Relaxed surfaces of Mg2TeBr2 (R-3m)

Miller indices refer to the conventional cell with roughly a = 4.0 Å, c = 28.0 Å. A slab's termination, or an adsorbate's site, needn't be the most stable one. Unless it was free, the lattice is the bulk crystal's, which may come from another functional.

A (0001) slab (4 Br, 4 Mg and 2 Te atoms), relaxed in r2SCAN+rVV10:
10
Lattice="3.9546 0 0 -1.9773 3.4248 0 0 0 30.0456" pbc="T T F"
Br 0 0 6.966
Mg 1.977 1.142 8.412
Te 0 2.283 10.196
Mg 0 0 11.979
Br 1.977 1.142 13.424
Br 0 2.283 16.621
Mg 0 0 18.067
Te 1.977 1.142 19.849
Mg 0 2.283 21.634
Br 0 0 23.079

A (0001) slab (6 Br, 6 Mg and 3 Te atoms), relaxed in r2SCAN+rVV10 with the first 5 atoms held:
15
Lattice="3.9546 0 0 -1.9773 3.4248 0 0 0 39.4381" pbc="T T F"
Br 0 2.283 16.552
Mg 0 0 17.969
Te 1.977 1.142 19.719
Mg 0 2.283 21.469
Br 0 0 22.886
Br 0 0 6.893
Mg 1.977 1.142 8.341
Te 0 2.283 10.123
Mg 0 0 11.903
Br 1.977 1.142 13.35
Br 1.977 1.142 26.089
Mg 0 2.283 27.535
Te 0 0 29.315
Mg 1.977 1.142 31.097
Br 0 2.283 32.545
